Relaxed crystal structures

CsGeTaS5 (P-1), relaxed in r2SCAN:
{"group": "P-1", "cell": {"a": 6.737, "b": 9.959, "c": 7.906, "alpha": 113.94, "beta": 106.78, "gamma": 96.57}, "sites": [["Cs", "2i", 0.5639, 0.304, 0.6699], ["Ge", "2i", 0.2117, 0.8186, 0.8377], ["Ta", "2i", 0.1691, 0.1881, 0.9796], ["S", "2i", 0.217, 0.96, 0.141], ["S", "2i", 0.2225, 0.9862, 0.7163], ["S", "2i", 0.8844, 0.6691, 0.7009], ["S", "2i", 0.5506, 0.3147, 0.2018], ["S", "2i", 0.1272, 0.3407, 0.8441]]}

CsGeVS5 (P-1), relaxed in r2SCAN:
{"group": "P-1", "cell": {"a": 6.594, "b": 9.835, "c": 8.085, "alpha": 115.73, "beta": 107.78, "gamma": 95.08}, "sites": [["Cs", "2i", 0.5522, 0.2982, 0.6463], ["Ge", "2i", 0.2193, 0.8197, 0.8642], ["V", "2i", 0.162, 0.198, 0.9657], ["S", "2i", 0.2111, 0.947, 0.1611], ["S", "2i", 0.2258, 0.9898, 0.743], ["S", "2i", 0.8855, 0.6663, 0.7249], ["S", "2i", 0.5349, 0.3107, 0.2021], ["S", "2i", 0.1334, 0.342, 0.8429]]}
